Relaxed structures from a DFT study of Ga on As's site at the As core of the 30° Shockley partial in GaAs (F-43m)

They can include metastable forms and reference structures, such as a clean host or a free molecule. Learned potentials proposed many of the starting structures, and made any amorphous part.

The defect in the dipole's cell (As287Ga289, charge -1, net moment 1 μB), relaxed in r2SCAN:
576
Lattice="21.4436 -19.6645 0.9696 20.3312 19.6645 -0.8532 0 0 16.0337" pbc="T T T"
As 12.496 9.418 -0.362
Ga 28.722 10.224 -0.281
As 17.188 6.128 -0.186
As 24.147 6.12 -0.151
Ga 19.509 6.938 -0.152
Ga 26.455 6.934 -0.203
As 19.489 9.393 -0.163
As 26.426 9.383 -0.206
Ga 14.832 10.22 -0.234
Ga 21.807 10.209 -0.156
As 14.86 12.68 -0.205
Ga 17.24 3.672 -0.122
Ga 24.211 3.668 -0.098
As 21.814 12.665 -0.119
Ga 17.193 13.49 -0.131
Ga 24.127 13.487 -0.147
As 24.168 15.942 -0.073
Ga 15.13 0.396 0.033
Ga 22.015 0.398 0.043
As 17.259 15.945 -0.044
Ga 19.593 16.778 -0.017
As 12.861 -0.469 0.107
Ga 26.858 -2.856 0.236
Ga 12.945 -2.929 0.292
As 31.644 -3.581 0.394
Ga 10.739 -6.317 0.492
Ga 31.625 -6.062 0.494
As 10.738 -3.931 0.49
As 8.396 -7.014 0.602
Ga 6.141 -2.874 0.709
Ga 34.003 -2.807 0.862
As 6.184 -0.398 0.852
Ga 3.937 0.435 0.967
As 41.23 -0.423 1.101
Ga 38.941 0.41 1.162
As 4.224 2.886 1.21
As 34.165 -0.366 1.281
Ga 6.577 3.712 1.29
As 6.635 6.167 1.38
Ga 34.491 3.742 1.507
As 34.529 6.183 1.538
Ga 8.984 6.939 1.553
Ga 11.329 10.261 1.616
As 11.405 2.791 1.669
As 32.19 2.992 1.676
As 13.682 6.126 1.717
Ga 29.908 6.992 1.675
As 29.892 9.428 1.698
As 9.528 -0.641 1.822
Ga 13.714 3.664 1.79
As 27.62 6.131 1.792
Ga 16.009 6.942 1.803
As 16 9.401 1.783
As 22.961 9.387 1.844
Ga 18.326 10.213 1.838
Ga 25.271 10.202 1.806
As 25.267 12.652 1.839
As 18.42 2.853 1.905
As 25.377 2.854 1.91
Ga 20.734 3.667 1.917
Ga 27.676 3.677 1.851
As 20.675 6.12 1.861
Ga 22.988 6.934 1.853
As 18.344 12.669 1.876
Ga 20.666 13.488 1.895
As 23.212 -0.42 2.045
As 30.041 -0.407 1.954
Ga 25.513 0.403 2.007
As 20.721 15.944 1.979
Ga 23.042 16.776 1.957
As 16.241 -0.42 2.092
Ga 11.69 0.359 2.094
Ga 18.545 0.402 2.055
As 18.734 -16.79 2.21
Ga 21.047 -15.959 2.178
As 21.039 -3.686 2.188
Ga 16.392 -2.872 2.214
Ga 23.35 -2.87 2.19
As 21.11 -13.503 2.253
Ga 16.5 -12.672 2.313
Ga 23.43 -12.683 2.263
As 16.503 -10.223 2.336
As 23.451 -10.226 2.29
Ga 18.811 -9.407 2.291
Ga 25.775 -9.409 2.333
As 18.788 -6.954 2.273
As 25.767 -6.952 2.306
Ga 21.098 -6.138 2.256
As 14.105 -3.708 2.305
As 28.051 -3.675 2.283
Ga 30.373 -2.819 2.32
Ga 14.151 -6.16 2.355
Ga 28.093 -6.13 2.377
Ga 9.568 -2.992 2.434
Ga 32.17 0.652 2.377
As 30.45 -10.248 2.482
Ga 11.882 -9.459 2.476
As 11.869 -7.026 2.51
As 32.795 -6.928 2.535
Ga 7.239 -6.194 2.617
As 7.259 -3.755 2.675
Ga 35.138 -6.147 2.757
As 35.195 -3.69 2.844
Ga 7.519 0.389 2.794
Ga 37.553 -2.89 2.939
As 2.844 -0.423 2.976
Ga 0.56 0.418 3.037
As 37.794 -0.437 3.148
Ga 35.511 0.363 3.246
As 7.786 2.824 3.27
As 35.62 2.851 3.461
Ga 10.157 3.584 3.593
As 10.161 6.074 3.589
Ga 33.383 6.977 3.565
As 12.494 9.408 3.647
Ga 31.083 3.843 3.691
As 31.051 6.256 3.682
Ga 12.488 6.932 3.694
Ga 28.738 10.223 3.722
As 14.916 2.848 3.836
As 28.839 2.86 3.842
As 17.185 6.124 3.823
Ga 26.463 6.947 3.801
As 19.489 9.392 3.844
As 26.433 9.397 3.8
Ga 14.826 10.221 3.775
As 14.85 12.684 3.806
As 21.91 2.853 3.931
Ga 17.239 3.668 3.89
Ga 24.213 3.67 3.907
As 24.156 6.123 3.855
Ga 19.507 6.937 3.857
Ga 21.808 10.21 3.852
As 21.82 12.666 3.887
Ga 17.183 13.488 3.883
Ga 24.136 13.487 3.86
As 24.186 15.945 3.936
Ga 22.047 0.402 4.036
Ga 28.91 0.381 3.979
As 17.241 15.944 3.976
Ga 19.571 16.774 3.997
As 19.751 -0.418 4.052
As 26.624 -0.42 4.055
Ga 15.048 0.401 4.086
As 22.187 -16.783 4.176
Ga 17.581 -15.967 4.232
Ga 24.517 -15.952 4.187
As 17.573 -3.692 4.213
As 24.528 -3.689 4.218
Ga 19.871 -2.869 4.182
As 12.739 -0.442 4.195
As 17.643 -13.508 4.299
As 24.586 -13.495 4.272
Ga 19.952 -12.685 4.265
Ga 26.916 -12.671 4.34
As 19.967 -10.228 4.292
Ga 22.282 -9.41 4.29
As 15.329 -6.969 4.341
As 22.265 -6.955 4.27
Ga 17.629 -6.143 4.279
Ga 24.584 -6.142 4.294
Ga 12.936 -2.891 4.305
Ga 26.846 -2.864 4.251
As 13.056 -10.257 4.445
As 26.949 -10.211 4.355
Ga 15.351 -9.416 4.353
As 29.298 -6.927 4.408
As 31.661 -3.579 4.399
Ga 29.286 -9.4 4.459
Ga 10.681 -6.157 4.498
Ga 31.63 -6.062 4.5
As 10.643 -3.691 4.512
As 8.387 -6.997 4.607
Ga 6.176 -2.903 4.724
As 6.395 -0.436 4.841
Ga 34.043 -2.844 4.855
Ga 32.256 0.647 4.861
Ga 4.085 0.415 4.951
As 41.159 -0.425 5.131
Ga 38.872 0.412 5.204
As 4.248 2.875 5.207
As 34.381 -0.432 5.276
Ga 6.599 3.679 5.264
As 6.645 6.143 5.369
Ga 34.514 3.743 5.486
As 34.54 6.18 5.546
As 32.228 2.97 5.639
Ga 8.986 6.932 5.554
Ga 11.328 10.259 5.622
As 11.377 2.781 5.702
As 13.673 6.112 5.729
Ga 29.903 7.002 5.712
As 29.891 9.437 5.718
Ga 13.713 3.644 5.806
Ga 27.667 3.683 5.829
As 27.616 6.137 5.8
Ga 16.004 6.934 5.811
As 15.997 9.394 5.789
Ga 18.325 10.207 5.845
Ga 25.272 10.197 5.817
As 30.24 -0.35 5.948
As 18.433 2.856 5.911
As 25.371 2.856 5.918
Ga 20.742 3.67 5.924
As 20.679 6.123 5.867
Ga 22.992 6.935 5.858
As 22.961 9.386 5.852
As 25.262 12.646 5.854
As 18.346 12.663 5.88
Ga 20.667 13.485 5.9
Ga 18.59 0.406 6.038
Ga 25.476 0.403 6.044
As 20.722 15.942 5.979
Ga 23.04 16.779 5.957
As 16.305 -0.424 6.055
As 23.186 -0.421 6.069
As 18.718 -16.789 6.223
Ga 21.035 -15.957 6.19
As 21.037 -3.686 6.201
Ga 16.41 -2.877 6.209
Ga 23.346 -2.871 6.201
As 21.103 -13.501 6.263
Ga 16.507 -12.671 6.319
Ga 23.423 -12.676 6.273
As 16.507 -10.222 6.348
As 23.45 -10.219 6.299
Ga 18.814 -9.406 6.302
Ga 25.775 -9.399 6.346
As 18.789 -6.954 6.286
As 25.773 -6.941 6.315
Ga 14.164 -6.168 6.349
Ga 21.098 -6.139 6.268
As 14.123 -3.717 6.286
As 28.073 -3.655 6.288
Ga 30.4 -2.782 6.318
Ga 11.622 0.374 6.259
Ga 11.882 -9.456 6.447
As 11.872 -7.02 6.444
Ga 28.103 -6.115 6.383
As 30.45 -10.254 6.488
As 32.791 -6.929 6.545
Ga 7.235 -6.214 6.638
Ga 9.533 -3.021 6.626
As 7.23 -3.775 6.721
Ga 35.132 -6.146 6.777
As 35.179 -3.688 6.88
As 2.867 -0.417 6.926
Ga 37.532 -2.879 6.96
Ga 0.582 0.42 7
Ga 7.349 0.427 6.958
As 37.71 -0.42 7.204
As 9.517 -0.624 7.259
Ga 35.415 0.44 7.336
As 7.757 2.852 7.292
As 35.603 2.896 7.484
Ga 10.148 3.6 7.624
As 10.152 6.084 7.6
Ga 33.377 6.98 7.567
Ga 31.085 3.724 7.676
As 31.071 6.175 7.679
Ga 12.485 6.934 7.703
As 12.494 9.41 7.654
Ga 28.727 10.224 7.735
As 14.943 2.851 7.844
As 28.811 2.884 7.84
As 17.193 6.132 7.83
Ga 26.457 6.937 7.813
As 26.429 9.387 7.811
Ga 14.829 10.216 7.782
As 14.858 12.677 7.811
Ga 28.995 0.44 7.912
As 21.909 2.852 7.943
Ga 17.255 3.68 7.894
Ga 24.214 3.671 7.918
As 24.15 6.122 7.865
Ga 19.514 6.941 7.865
As 19.49 9.395 7.854
Ga 21.807 10.208 7.861
As 21.811 12.662 7.898
Ga 17.191 13.487 7.887
Ga 24.123 13.478 7.872
As 24.146 15.932 7.947
As 26.694 -0.408 8.032
As 17.257 15.943 7.974
Ga 19.59 16.777 8.003
As 12.967 -0.461 8.146
As 19.726 -0.417 8.076
Ga 15.21 0.41 8.061
Ga 22.024 0.4 8.059
As 22.194 -16.783 8.176
Ga 17.581 -15.961 8.249
Ga 24.525 -15.955 8.186
As 17.565 -3.689 8.226
As 24.537 -3.679 8.225
Ga 19.865 -2.868 8.193
As 17.641 -13.504 8.312
As 24.588 -13.498 8.271
Ga 19.951 -12.683 8.277
Ga 26.922 -12.691 8.336
As 19.97 -10.227 8.302
Ga 22.284 -9.407 8.3
As 22.271 -6.952 8.279
Ga 17.621 -6.143 8.289
Ga 24.589 -6.133 8.301
Ga 12.99 -2.924 8.304
Ga 26.857 -2.855 8.252
As 13.037 -10.24 8.446
As 26.95 -10.225 8.358
Ga 15.341 -9.418 8.361
As 15.318 -6.967 8.352
As 29.293 -6.929 8.416
As 31.644 -3.582 8.411
Ga 29.282 -9.403 8.463
Ga 10.738 -6.313 8.49
Ga 31.624 -6.063 8.51
As 10.762 -3.904 8.496
As 8.396 -7.009 8.619
Ga 6.113 -2.903 8.747
Ga 34.002 -2.807 8.878
As 6.147 -0.428 8.891
Ga 3.909 0.44 8.992
As 41.224 -0.424 9.122
Ga 38.936 0.41 9.181
As 4.223 2.886 9.225
As 34.164 -0.366 9.298
Ga 6.588 3.686 9.292
As 6.636 6.149 9.386
Ga 34.491 3.742 9.525
As 34.529 6.182 9.556
Ga 8.979 6.942 9.565
Ga 11.328 10.26 9.63
As 11.422 2.81 9.691
As 32.19 2.992 9.693
As 13.687 6.133 9.733
Ga 29.909 6.993 9.69
As 29.894 9.429 9.714
As 9.587 -0.631 9.792
Ga 13.737 3.674 9.807
As 27.621 6.132 9.809
Ga 16.015 6.946 9.819
As 16.002 9.404 9.8
Ga 25.275 10.204 9.825
As 18.429 2.857 9.923
As 25.378 2.856 9.927
Ga 20.741 3.671 9.935
Ga 27.676 3.677 9.868
As 20.679 6.124 9.877
Ga 22.991 6.937 9.87
As 22.964 9.39 9.861
Ga 18.328 10.214 9.856
As 18.345 12.67 9.893
As 25.27 12.654 9.858
Ga 20.667 13.488 9.914
As 30.04 -0.407 9.971
Ga 25.514 0.403 10.026
As 20.721 15.944 9.999
Ga 23.041 16.775 9.985
As 16.284 -0.418 10.117
As 23.213 -0.418 10.065
Ga 11.772 0.392 10.082
Ga 18.576 0.407 10.079
As 18.732 -16.79 10.228
Ga 21.044 -15.958 10.195
As 21.041 -3.685 10.207
Ga 16.41 -2.872 10.229
Ga 23.351 -2.868 10.209
As 21.108 -13.502 10.27
Ga 16.5 -12.673 10.331
Ga 23.427 -12.682 10.28
As 23.45 -10.225 10.307
Ga 18.812 -9.407 10.309
Ga 25.773 -9.406 10.347
As 18.79 -6.955 10.292
As 25.765 -6.95 10.321
Ga 21.099 -6.138 10.275
As 14.123 -3.71 10.322
As 28.05 -3.674 10.3
Ga 30.372 -2.818 10.337
As 16.504 -10.224 10.354
Ga 14.16 -6.164 10.367
Ga 28.092 -6.13 10.393
Ga 9.575 -3.026 10.439
Ga 32.169 0.652 10.394
As 30.448 -10.247 10.495
Ga 11.885 -9.459 10.479
As 11.875 -7.025 10.504
As 32.794 -6.928 10.55
Ga 7.244 -6.197 10.643
As 7.26 -3.753 10.7
Ga 35.138 -6.148 10.774
Ga 7.495 0.404 10.789
As 35.194 -3.691 10.861
Ga 37.552 -2.89 10.957
As 2.837 -0.424 11
Ga 0.554 0.42 11.057
As 37.792 -0.437 11.167
Ga 35.509 0.364 11.264
As 7.802 2.831 11.282
As 35.619 2.852 11.48
Ga 10.173 3.612 11.617
As 10.16 6.094 11.598
Ga 33.381 6.983 11.58
Ga 31.083 3.845 11.708
As 31.051 6.258 11.699
Ga 12.491 6.941 11.71
As 12.496 9.415 11.662
Ga 28.738 10.224 11.739
As 17.189 6.128 11.84
Ga 26.463 6.947 11.819
As 26.433 9.396 11.818
Ga 14.829 10.225 11.792
As 14.851 12.687 11.823
As 14.921 2.856 11.856
As 21.911 2.853 11.95
As 28.839 2.86 11.86
Ga 17.246 3.672 11.906
Ga 24.214 3.67 11.926
As 24.157 6.123 11.872
Ga 19.51 6.94 11.874
As 19.493 9.395 11.861
Ga 21.811 10.213 11.87
As 21.825 12.67 11.905
Ga 17.185 13.49 11.9
Ga 24.142 13.493 11.882
Ga 28.91 0.381 11.996
As 17.241 15.945 11.993
As 24.204 15.952 11.955
Ga 19.572 16.775 12.016
As 19.755 -0.418 12.082
As 26.624 -0.42 12.073
Ga 15.062 0.407 12.086
Ga 22.05 0.402 12.06
As 22.187 -16.782 12.192
Ga 24.517 -15.952 12.205
As 17.573 -3.691 12.235
As 24.528 -3.689 12.236
Ga 19.872 -2.87 12.202
As 12.75 -0.433 12.191
Ga 17.58 -15.966 12.25
As 17.642 -13.507 12.318
As 24.586 -13.494 12.286
Ga 19.952 -12.684 12.283
Ga 26.916 -12.671 12.345
As 19.966 -10.228 12.311
Ga 22.282 -9.41 12.308
As 22.265 -6.955 12.288
Ga 17.628 -6.143 12.297
Ga 24.584 -6.142 12.312
Ga 12.933 -2.892 12.309
Ga 26.846 -2.864 12.269
As 26.949 -10.211 12.364
Ga 15.349 -9.414 12.37
As 15.327 -6.967 12.36
As 29.298 -6.926 12.423
As 31.66 -3.579 12.416
As 13.052 -10.249 12.458
Ga 29.285 -9.399 12.473
Ga 10.689 -6.169 12.492
Ga 31.63 -6.061 12.516
As 10.656 -3.717 12.51
As 8.391 -6.998 12.628
Ga 6.202 -2.891 12.77
Ga 34.043 -2.844 12.872
As 6.434 -0.423 12.869
Ga 32.255 0.648 12.878
Ga 4.11 0.415 12.96
As 41.158 -0.424 13.151
Ga 38.871 0.414 13.223
As 4.252 2.878 13.221
As 34.38 -0.432 13.294
Ga 6.595 3.7 13.272
As 6.645 6.161 13.375
Ga 34.512 3.748 13.504
As 34.537 6.187 13.563
Ga 8.989 6.941 13.571
Ga 11.329 10.264 13.639
As 11.387 2.832 13.698
As 32.228 2.972 13.656
As 13.681 6.134 13.745
Ga 29.903 7.004 13.729
As 29.89 9.438 13.736
Ga 13.72 3.671 13.822
Ga 27.667 3.682 13.846
As 27.616 6.137 13.818
Ga 16.011 6.945 13.828
As 16.002 9.403 13.806
Ga 25.27 10.197 13.834
As 18.427 2.854 13.93
As 25.371 2.855 13.936
Ga 20.739 3.668 13.943
As 20.676 6.121 13.885
Ga 22.989 6.933 13.876
As 22.96 9.384 13.869
Ga 18.329 10.212 13.863
As 25.265 12.643 13.872
As 18.35 12.668 13.897
Ga 20.671 13.49 13.917
As 30.241 -0.35 13.965
As 20.731 15.945 13.995
Ga 23.051 16.784 13.975
As 16.277 -0.425 14.077
As 23.186 -0.422 14.091
Ga 18.572 0.404 14.059
Ga 25.476 0.402 14.064
As 18.719 -16.788 14.24
Ga 21.037 -15.957 14.208
As 21.035 -3.687 14.221
Ga 16.394 -2.878 14.226
Ga 23.345 -2.872 14.22
Ga 11.526 0.404 14.169
As 21.105 -13.5 14.28
Ga 16.505 -12.668 14.337
Ga 23.425 -12.676 14.29
As 23.452 -10.219 14.315
Ga 18.811 -9.405 14.32
As 18.786 -6.953 14.306
As 25.775 -6.943 14.331
Ga 21.096 -6.139 14.286
As 14.106 -3.71 14.306
As 28.074 -3.655 14.305
Ga 30.401 -2.782 14.335
As 16.504 -10.22 14.367
Ga 25.777 -9.401 14.36
Ga 14.154 -6.161 14.364
Ga 28.104 -6.116 14.4
As 30.451 -10.247 14.504
Ga 11.88 -9.448 14.463
As 11.864 -7.014 14.462
As 32.792 -6.926 14.561
Ga 9.6 -2.945 14.62
Ga 7.235 -6.2 14.658
As 7.283 -3.772 14.741
Ga 35.133 -6.144 14.794
As 35.179 -3.686 14.896
As 2.882 -0.413 14.936
Ga 37.532 -2.878 14.977
Ga 0.594 0.42 15.013
Ga 7.451 0.513 14.974
As 37.71 -0.419 15.222
Ga 9.54 -0.641 15.276
As 7.737 2.929 15.315
Ga 35.415 0.442 15.353
As 35.603 2.898 15.499
Ga 10.14 3.615 15.63
As 10.158 6.097 15.617
Ga 33.374 6.988 15.586
Ga 31.085 3.726 15.694
As 31.07 6.177 15.696
Ga 12.488 6.944 15.722
Ga 28.996 0.44 15.929
As 14.923 2.846 15.86
As 28.811 2.884 15.857
As 26.695 -0.409 16.049
As 21.905 2.85 15.96
As 19.713 -0.418 16.095
As 22.199 -16.783 16.192
Ga 24.53 -15.955 16.204
As 17.553 -3.687 16.244
As 24.538 -3.682 16.242
Ga 19.856 -2.87 16.21
Ga 17.582 -15.961 16.266
As 17.641 -13.503 16.329
As 24.592 -13.497 16.287
Ga 19.952 -12.683 16.294
As 19.97 -10.227 16.319
Ga 22.285 -9.408 16.317
As 22.271 -6.953 16.296
Ga 17.613 -6.14 16.307
Ga 24.59 -6.136 16.318
Ga 26.925 -12.688 16.352
As 26.952 -10.223 16.374
Ga 15.336 -9.412 16.379
As 15.309 -6.962 16.37
As 29.295 -6.929 16.434
As 13.031 -10.231 16.467
Ga 29.285 -9.403 16.482
